Relaxed structures: P42/mnm CrO2(100) on Cmcm TiSi2(010)

6 cells of CrO2(100) on 6 of TiSi2(010), with [01-2] along [100]; the film is strained by +2.9% and −5.0% in the plane and +1.2% along its normal. The learned potential PET-MAD placed the film on the substrate, for up to three pairs of terminations. DFT then relaxed up to 6 Å on each side of the interface, with the rest of the substrate held and the rest of the film rigid, and the same atoms of each slab alone.

The interface (36 Cr, 72 O, 48 Si and 24 Ti atoms), relaxed in r2SCAN+rVV10:
180
Lattice="7.0448 0 0 0 10.6902 0 0 0 40.32" pbc="T T F"
Si 3.518 0.892 7.159
Si 7.04 0.892 7.159
Si 1.759 2.679 7.175
Si 5.282 2.679 7.175
Si 3.518 4.456 7.159
Si 7.04 4.456 7.159
Si 1.759 6.242 7.175
Si 5.282 6.242 7.175
Si 3.518 8.019 7.159
Si 7.04 8.019 7.159
Si 1.759 9.806 7.175
Si 5.282 9.806 7.175
Ti 1.759 0.892 9.189
Ti 5.281 0.892 9.189
Ti 1.759 4.455 9.189
Ti 5.281 4.455 9.189
Ti 1.759 8.019 9.189
Ti 5.281 8.019 9.189
Si 3.52 2.674 9.676
Si 7.042 2.674 9.676
Si 3.52 6.238 9.676
Si 7.042 6.238 9.676
Si 3.52 9.801 9.676
Si 7.042 9.801 9.676
Si 0 0.89 11.293
Si 3.522 0.89 11.293
Si 0 4.454 11.293
Si 3.522 4.454 11.293
Si 0 8.017 11.293
Si 3.522 8.017 11.293
Ti 1.761 2.673 11.913
Ti 5.284 2.673 11.913
Ti 1.761 6.236 11.913
Ti 5.284 6.236 11.913
Ti 1.761 9.799 11.913
Ti 5.284 9.799 11.913
Si 1.767 0.885 13.884
Si 5.282 0.883 13.884
Si 3.527 2.669 13.906
Si 7.038 2.675 13.906
Si 1.756 4.457 13.884
Si 5.284 4.462 13.891
Si 3.527 6.235 13.908
Si 7.036 6.238 13.915
Si 1.759 8.015 13.882
Si 5.288 8.012 13.886
Si 0.004 9.782 13.901
Si 3.524 9.785 13.912
Ti 0.005 0.863 15.854
Ti 3.542 0.879 15.895
Ti 3.556 4.468 15.875
Ti 6.993 4.476 15.911
Ti 0.029 8.005 15.876
Ti 3.497 8.012 15.873
Si 1.75 2.677 16.378
Si 1.762 6.224 16.477
Si 5.289 9.663 16.542
Si 1.77 9.796 16.547
Si 5.273 2.656 16.558
Si 5.269 6.36 16.733
Si 5.495 0.774 17.945
Si 1.698 0.986 18.021
Si 1.844 4.367 17.984
Si 5.209 4.427 18.098
Si 1.815 7.986 18.098
Ti 0.038 6.135 18.606
Ti 3.594 9.913 18.612
Ti 3.408 6.154 18.749
Si 5.307 7.981 18.666
Ti 7.025 2.794 18.792
Ti 0.154 9.764 18.787
Ti 3.972 2.107 19.259
O 5.959 7.075 20.062
O 3.418 0.389 20.213
O 5.417 2.238 20.408
O 0.675 3.613 20.354
O 3.159 5.79 20.486
O 0.63 9.448 20.497
Cr 4.806 0.634 21.634
Cr 2.386 4.241 21.568
Cr 4.811 5.951 21.615
Cr 0.083 7.813 21.614
Cr 2.403 9.583 21.554
Cr 0.065 2.458 21.725
O 6.552 0.796 22.238
O 1.835 2.556 22.231
O 4.153 4.315 22.197
O 6.558 6.124 22.245
O 1.833 7.927 22.163
O 4.187 9.648 22.17
O 4.161 1.731 22.901
O 6.504 3.534 22.936
O 1.808 5.301 22.912
O 4.168 7.081 22.861
O 6.528 8.86 22.928
O 1.83 10.651 22.895
Cr 2.49 1.555 23.804
Cr 4.792 3.37 23.798
Cr 0.145 5.155 23.824
Cr 2.493 6.914 23.769
Cr 4.829 8.69 23.782
Cr 0.154 10.467 23.803
O 0.796 1.414 24.576
O 3.119 3.188 24.587
O 5.477 4.995 24.571
O 0.801 6.78 24.571
O 3.138 8.546 24.553
O 5.49 10.326 24.563
O 3.15 5.868 25.142
O 3.154 0.51 25.153
O 5.497 2.305 25.153
O 0.798 4.088 25.162
O 5.496 7.647 25.152
O 0.807 9.424 25.157
Cr 4.823 0.701 26.005
Cr 0.118 2.482 26.008
Cr 2.469 4.264 26.015
Cr 4.814 6.05 26.009
Cr 0.122 7.827 26.012
Cr 2.476 9.603 26.01
O 6.483 0.89 26.871
O 1.786 2.672 26.871
O 4.135 4.454 26.871
O 6.483 6.235 26.871
O 1.786 8.017 26.871
O 4.135 9.799 26.871
O 1.786 -0.001 27.34
O 4.135 1.781 27.34
O 6.483 3.563 27.34
O 1.786 5.344 27.34
O 4.135 7.126 27.34
O 6.483 8.908 27.34
Cr 2.497 1.593 28.22
Cr 4.845 3.375 28.22
Cr 0.149 5.157 28.22
Cr 2.497 6.939 28.22
Cr 4.845 8.72 28.22
Cr 0.149 10.502 28.22
O 0.859 1.406 29.1
O 3.208 3.188 29.1
O 5.556 4.969 29.1
O 0.859 6.751 29.1
O 3.208 8.533 29.1
O 5.556 10.315 29.1
O 3.208 0.515 29.569
O 5.556 2.297 29.569
O 0.859 4.079 29.569
O 3.208 5.86 29.569
O 5.556 7.642 29.569
O 0.859 9.424 29.569
Cr 4.845 0.703 30.449
Cr 0.149 2.484 30.449
Cr 2.497 4.266 30.449
Cr 4.845 6.048 30.449
Cr 0.149 7.829 30.449
Cr 2.497 9.611 30.449
O 6.483 0.89 31.328
O 1.786 2.672 31.328
O 4.135 4.454 31.328
O 6.483 6.235 31.328
O 1.786 8.017 31.328
O 4.135 9.799 31.328
O 1.786 -0.001 31.797
O 4.135 1.781 31.797
O 6.483 3.563 31.797
O 1.786 5.344 31.797
O 4.135 7.126 31.797
O 6.483 8.908 31.797
Cr 2.497 1.593 32.677
Cr 4.845 3.375 32.677
Cr 0.149 5.157 32.677
Cr 2.497 6.939 32.677
Cr 4.845 8.72 32.677
Cr 0.149 10.502 32.677
O 0.859 1.406 33.557
O 3.208 3.188 33.557
O 5.556 4.969 33.557
O 0.859 6.751 33.557
O 3.208 8.533 33.557
O 5.556 10.315 33.557

The strained slab of P42/mnm CrO2(100) alone (36 Cr and 72 O atoms), relaxed in r2SCAN+rVV10:
108
Lattice="7.0448 0 0 0 10.6902 0 0 0 25.92" pbc="T T F"
O 3.574 0.049 6.513
O 5.922 1.831 6.513
O 1.225 3.613 6.513
O 3.574 5.394 6.513
O 5.922 7.176 6.513
O 1.225 8.958 6.513
Cr 5.069 0.49 7.414
Cr 0.372 2.272 7.413
Cr 2.721 4.054 7.413
Cr 5.069 5.835 7.414
Cr 0.373 7.617 7.413
Cr 2.721 9.399 7.413
O 6.824 0.419 8.117
O 2.127 2.201 8.117
O 4.475 3.983 8.117
O 6.824 5.765 8.117
O 2.127 7.546 8.117
O 4.476 9.328 8.117
O 4.459 1.394 8.797
O 6.807 3.176 8.797
O 2.111 4.958 8.797
O 4.459 6.74 8.797
O 6.807 8.521 8.797
O 2.111 10.303 8.797
Cr 2.729 1.274 9.624
Cr 5.077 3.055 9.624
Cr 0.38 4.837 9.624
Cr 2.729 6.619 9.624
Cr 5.077 8.4 9.624
Cr 0.381 10.182 9.624
O 1.049 1.107 10.43
O 3.397 2.889 10.43
O 5.746 4.67 10.43
O 1.049 6.452 10.43
O 3.397 8.234 10.43
O 5.746 10.015 10.43
O 3.407 0.216 11.007
O 5.756 1.998 11.007
O 1.059 3.78 11.007
O 3.407 5.561 11.007
O 5.756 7.343 11.007
O 1.059 9.125 11.007
Cr 5.077 0.397 11.857
Cr 0.38 2.179 11.857
Cr 2.728 3.961 11.857
Cr 5.076 5.742 11.857
Cr 0.38 7.524 11.857
Cr 2.728 9.306 11.857
O 6.74 0.585 12.725
O 2.044 2.366 12.725
O 4.392 4.148 12.725
O 6.74 5.93 12.725
O 2.044 7.712 12.725
O 4.392 9.493 12.725
O 4.392 1.475 13.195
O 6.74 3.257 13.195
O 2.044 5.039 13.195
O 4.392 6.821 13.195
O 6.74 8.602 13.195
O 2.044 10.384 13.195
Cr 2.754 1.288 14.074
Cr 5.103 3.07 14.074
Cr 0.406 4.851 14.074
Cr 2.754 6.633 14.074
Cr 5.103 8.415 14.074
Cr 0.406 10.197 14.074
O 1.117 1.101 14.954
O 3.465 2.882 14.954
O 5.813 4.664 14.954
O 1.117 6.446 14.954
O 3.465 8.227 14.954
O 5.813 10.009 14.954
O 3.465 0.21 15.423
O 5.813 1.991 15.423
O 1.117 3.773 15.423
O 3.465 5.555 15.423
O 5.813 7.336 15.423
O 1.117 9.118 15.423
Cr 5.103 0.397 16.303
Cr 0.406 2.179 16.303
Cr 2.754 3.96 16.303
Cr 5.103 5.742 16.303
Cr 0.406 7.524 16.303
Cr 2.754 9.306 16.303
O 6.74 0.585 17.183
O 2.044 2.366 17.183
O 4.392 4.148 17.183
O 6.74 5.93 17.183
O 2.044 7.712 17.183
O 4.392 9.493 17.183
O 4.392 1.475 17.652
O 6.74 3.257 17.652
O 2.044 5.039 17.652
O 4.392 6.821 17.652
O 6.74 8.602 17.652
O 2.044 10.384 17.652
Cr 2.754 1.288 18.532
Cr 5.103 3.07 18.532
Cr 0.406 4.851 18.532
Cr 2.754 6.633 18.532
Cr 5.103 8.415 18.532
Cr 0.406 10.197 18.532
O 1.117 1.101 19.411
O 3.465 2.882 19.411
O 5.813 4.664 19.411
O 1.117 6.446 19.411
O 3.465 8.227 19.411
O 5.813 10.009 19.411

The interface (36 Cr, 72 O, 48 Si and 24 Ti atoms), relaxed in r2SCAN+rVV10:
180
Lattice="7.0448 0 0 0 10.6902 0 0 0 40.32" pbc="T T F"
Si 1.762 0.889 7.051
Si 5.284 0.889 7.051
Si 1.762 4.452 7.051
Si 5.284 4.452 7.051
Si 1.762 8.015 7.051
Si 5.284 8.015 7.051
Ti 0 2.671 7.641
Ti 3.522 2.671 7.641
Ti 0 6.235 7.641
Ti 3.522 6.235 7.641
Ti 0 9.798 7.641
Ti 3.522 9.798 7.641
Si 0.002 0.893 9.594
Si 3.524 0.893 9.594
Si 1.763 2.675 9.615
Si 5.285 2.675 9.615
Si 0.002 4.457 9.594
Si 3.524 4.457 9.594
Si 1.763 6.238 9.615
Si 5.285 6.238 9.615
Si 0.002 8.02 9.594
Si 3.524 8.02 9.594
Si 1.763 9.801 9.615
Si 5.285 9.801 9.615
Ti 1.761 0.891 11.611
Ti 5.284 0.891 11.611
Ti 1.761 4.454 11.611
Ti 5.284 4.454 11.611
Ti 1.761 8.018 11.611
Ti 5.284 8.018 11.611
Si 0 2.673 12.183
Si 3.522 2.673 12.183
Si 0 6.236 12.183
Si 3.522 6.236 12.183
Si 0 9.799 12.183
Si 3.522 9.799 12.183
Si 0 0.891 13.759
Si 3.522 0.891 13.759
Si 0 4.454 13.759
Si 3.522 4.454 13.759
Si 0 8.018 13.759
Si 3.522 8.018 13.759
Ti 1.772 2.666 14.339
Ti 5.286 2.673 14.346
Ti 1.763 6.232 14.344
Ti 5.278 6.238 14.336
Ti 1.752 9.806 14.332
Ti 5.28 9.804 14.347
Si 1.794 4.438 16.345
Si 1.707 8.024 16.319
Si 1.771 0.902 16.364
Si 5.289 0.897 16.388
Si 0.005 2.662 16.377
Si 3.56 2.675 16.406
Si 5.301 4.474 16.417
Si 3.526 6.243 16.394
Si 7.028 6.234 16.382
Si 5.256 8.005 16.405
Si 3.522 9.828 16.356
Si 7.021 9.792 16.38
Ti 0.026 0.895 18.345
Ti 0.093 4.423 18.284
Ti 7.015 7.969 18.34
Ti 3.359 8.121 18.277
Ti 3.527 0.887 18.372
Ti 3.61 4.449 18.379
Si 1.819 6.209 18.56
Si 1.845 2.726 18.9
Si 5.172 9.782 18.944
Si 1.66 9.814 19
Si 5.521 2.621 19.33
Si 4.615 6.779 19.867
O 6.281 6.773 20.036
O 6.483 1.611 20.344
O 4.259 5.215 20.298
O 2.026 8.827 20.304
O 4.357 10.533 20.275
O 1.74 3.406 20.433
Cr 3.537 3.56 21.431
Cr 1.264 7.161 21.393
Cr 3.623 8.967 21.423
Cr 5.944 0.05 21.491
Cr 1.199 1.805 21.476
Cr 6.01 5.212 21.493
O 2.976 1.895 22.047
O 0.703 5.491 22.022
O 3.009 7.24 21.98
O 0.645 0.121 22.072
O 5.323 3.604 22.055
O 5.375 9.042 22.055
O 5.325 6.413 22.678
O 0.637 8.202 22.723
O 5.302 1.066 22.801
O 0.607 2.858 22.8
O 2.972 4.635 22.769
O 2.98 9.986 22.77
Cr 3.615 0.907 23.639
Cr 1.297 4.481 23.642
Cr 3.644 6.251 23.608
Cr 5.993 8.031 23.604
Cr 1.293 9.808 23.625
Cr 5.971 2.685 23.662
O 1.925 0.757 24.416
O 4.274 2.543 24.418
O 6.629 4.336 24.402
O 1.947 6.114 24.403
O 4.293 7.888 24.379
O 6.639 9.664 24.404
O 6.644 1.645 25.013
O 1.95 3.431 25.001
O 4.305 5.217 24.987
O 6.65 6.984 24.975
O 1.955 8.768 24.988
O 4.296 10.552 25
Cr 5.97 0.035 25.847
Cr 3.621 3.611 25.849
Cr 5.969 5.392 25.843
Cr 1.274 7.168 25.842
Cr 3.625 8.946 25.841
Cr 1.273 1.821 25.853
O 0.589 0.232 26.708
O 2.937 2.014 26.708
O 5.286 3.796 26.708
O 0.589 5.577 26.708
O 2.937 7.359 26.708
O 5.286 9.141 26.708
O 5.286 1.123 27.177
O 0.589 2.905 27.177
O 2.937 4.686 27.177
O 5.286 6.468 27.177
O 0.589 8.25 27.177
O 2.937 10.031 27.177
Cr 3.648 0.935 28.057
Cr 5.996 2.717 28.057
Cr 1.3 4.499 28.057
Cr 3.648 6.28 28.057
Cr 5.996 8.062 28.057
Cr 1.3 9.844 28.057
O 2.011 0.748 28.936
O 4.359 2.53 28.936
O 6.707 4.311 28.936
O 2.011 6.093 28.936
O 4.359 7.875 28.936
O 6.707 9.656 28.936
O 6.707 1.639 29.406
O 2.011 3.42 29.406
O 4.359 5.202 29.406
O 6.707 6.984 29.406
O 2.011 8.766 29.406
O 4.359 10.547 29.406
Cr 5.996 0.045 30.285
Cr 1.3 1.826 30.285
Cr 3.648 3.608 30.285
Cr 5.996 5.39 30.285
Cr 1.3 7.171 30.285
Cr 3.648 8.953 30.285
O 0.589 0.232 31.165
O 2.937 2.014 31.165
O 5.286 3.796 31.165
O 0.589 5.577 31.165
O 2.937 7.359 31.165
O 5.286 9.141 31.165
O 5.286 1.123 31.634
O 0.589 2.905 31.634
O 2.937 4.686 31.634
O 5.286 6.468 31.634
O 0.589 8.25 31.634
O 2.937 10.031 31.634
Cr 3.648 0.935 32.514
Cr 5.996 2.717 32.514
Cr 1.3 4.499 32.514
Cr 3.648 6.28 32.514
Cr 5.996 8.062 32.514
Cr 1.3 9.844 32.514
O 2.011 0.748 33.394
O 4.359 2.53 33.394
O 6.707 4.311 33.394
O 2.011 6.093 33.394
O 4.359 7.875 33.394
O 6.707 9.656 33.394

The interface (36 Cr, 72 O, 48 Si and 24 Ti atoms), relaxed in r2SCAN+rVV10:
180
Lattice="7.0448 0 0 0 10.6902 0 0 0 40.32" pbc="T T F"
Ti 3.519 0.891 7.23
Ti 7.042 0.891 7.23
Ti 3.519 4.454 7.23
Ti 7.042 4.454 7.23
Ti 3.519 8.017 7.23
Ti 7.042 8.017 7.23
Si 1.758 2.673 7.413
Si 5.28 2.673 7.413
Si 1.758 6.236 7.413
Si 5.28 6.236 7.413
Si 1.758 9.8 7.413
Si 5.28 9.8 7.413
Si 1.76 0.889 9.141
Si 5.283 0.889 9.141
Si 1.76 4.453 9.141
Si 5.283 4.453 9.141
Si 1.76 8.016 9.141
Si 5.283 8.016 9.141
Ti 0.001 2.67 9.809
Ti 3.523 2.67 9.809
Ti 0.001 6.234 9.809
Ti 3.523 6.234 9.809
Ti 0.001 9.797 9.809
Ti 3.523 9.797 9.809
Si 0 0.891 11.763
Si 3.522 0.891 11.763
Si 1.761 2.673 11.77
Si 5.284 2.673 11.77
Si 0 4.454 11.763
Si 3.522 4.454 11.763
Si 1.761 6.236 11.77
Si 5.284 6.236 11.77
Si 0 8.018 11.763
Si 3.522 8.018 11.763
Si 1.761 9.799 11.77
Si 5.284 9.799 11.77
Ti 1.761 0.891 13.75
Ti 5.284 0.891 13.75
Ti 1.761 4.454 13.75
Ti 5.284 4.454 13.75
Ti 1.761 8.018 13.75
Ti 5.284 8.018 13.75
Si 0.003 2.673 14.316
Si 3.516 2.671 14.305
Si 0.01 6.237 14.322
Si 3.518 6.248 14.336
Si 0.001 9.799 14.341
Si 3.514 9.791 14.345
Si 3.511 0.885 15.909
Si 7.035 0.899 15.92
Si 0.014 4.447 15.899
Si 3.531 4.465 15.907
Si 0.04 8.02 15.938
Si 3.489 8.021 15.957
Ti 5.272 2.652 16.401
Ti 5.323 6.266 16.403
Ti 1.772 2.681 16.616
Ti 1.78 6.217 16.605
Ti 5.283 9.756 16.56
Ti 1.732 9.871 16.589
Si 5.471 4.45 18.078
Si 5.195 0.908 18.332
Si 3.693 6.032 18.465
Si 3.475 9.789 18.477
Si 1.916 1.015 18.565
Si 6.949 2.656 18.632
Si 3.68 2.96 18.614
Si 1.774 4.476 18.611
Si 5.256 7.995 18.599
Si 7.038 9.845 18.556
Si 6.973 6.252 18.767
Si 2.027 7.825 18.81
O 2.024 1.24 20.197
O 4.16 3.099 20.19
O 4.874 8.4 20.185
O 0.032 9.976 20.203
O 6.648 5.64 20.283
O 1.928 7.314 20.385
Cr 6.019 3.575 21.255
Cr 1.325 5.43 21.295
Cr 3.686 1.701 21.43
Cr 3.738 7.104 21.381
Cr 1.382 10.597 21.512
Cr 6.15 8.791 21.568
O 0.719 3.73 21.884
O 5.446 1.891 21.959
O 3.08 5.474 21.966
O 3.087 0.059 22.124
O 5.417 7.241 22.234
O 0.738 9.045 22.318
O 0.714 1.073 22.658
O 3.05 2.825 22.663
O 5.412 4.589 22.664
O 3.095 8.158 22.721
O 5.411 9.963 22.656
O 0.748 6.376 22.753
Cr 1.373 2.699 23.524
Cr 3.75 4.432 23.54
Cr 6.09 0.891 23.567
Cr 6.115 6.166 23.613
Cr 3.768 9.735 23.624
Cr 1.441 7.938 23.658
O 6.742 2.508 24.344
O 2.049 4.29 24.335
O 4.412 0.701 24.372
O 4.413 6.017 24.391
O 6.793 7.775 24.45
O 2.106 9.572 24.45
O 2.055 1.605 24.916
O 4.403 3.369 24.927
O 6.779 10.493 24.922
O 6.767 5.12 24.957
O 2.098 6.898 24.976
O 4.456 8.687 24.951
Cr 3.726 1.772 25.787
Cr 6.079 3.538 25.805
Cr 1.4 5.306 25.816
Cr 3.761 7.092 25.822
Cr 6.108 8.888 25.81
Cr 1.393 10.684 25.794
O 3.059 0.17 26.669
O 5.407 1.951 26.669
O 0.711 3.733 26.669
O 3.059 5.515 26.669
O 5.407 7.296 26.669
O 0.711 9.078 26.669
O 0.711 1.06 27.138
O 3.059 2.842 27.138
O 5.407 4.624 27.138
O 0.711 6.406 27.138
O 3.059 8.187 27.138
O 5.407 9.969 27.138
Cr 6.118 0.873 28.018
Cr 1.422 2.655 28.018
Cr 3.77 4.436 28.018
Cr 6.118 6.218 28.018
Cr 1.422 8 28.018
Cr 3.77 9.781 28.018
O 4.481 0.685 28.898
O 6.829 2.467 28.898
O 2.132 4.249 28.898
O 4.481 6.03 28.898
O 6.829 7.812 28.898
O 2.132 9.594 28.898
O 2.132 1.576 29.367
O 4.481 3.358 29.367
O 6.829 5.14 29.367
O 2.132 6.921 29.367
O 4.481 8.703 29.367
O 6.829 10.485 29.367
Cr 3.77 1.764 30.247
Cr 6.118 3.545 30.247
Cr 1.422 5.327 30.247
Cr 3.77 7.109 30.247
Cr 6.118 8.891 30.247
Cr 1.422 10.672 30.247
O 3.059 0.17 31.126
O 5.407 1.951 31.126
O 0.711 3.733 31.126
O 3.059 5.515 31.126
O 5.407 7.296 31.126
O 0.711 9.078 31.126
O 0.711 1.06 31.595
O 3.059 2.842 31.595
O 5.407 4.624 31.595
O 0.711 6.406 31.595
O 3.059 8.187 31.595
O 5.407 9.969 31.595
Cr 6.118 0.873 32.475
Cr 1.422 2.655 32.475
Cr 3.77 4.436 32.475
Cr 6.118 6.218 32.475
Cr 1.422 8 32.475
Cr 3.77 9.781 32.475
O 4.481 0.685 33.355
O 6.829 2.467 33.355
O 2.132 4.249 33.355
O 4.481 6.03 33.355
O 6.829 7.812 33.355
O 2.132 9.594 33.355
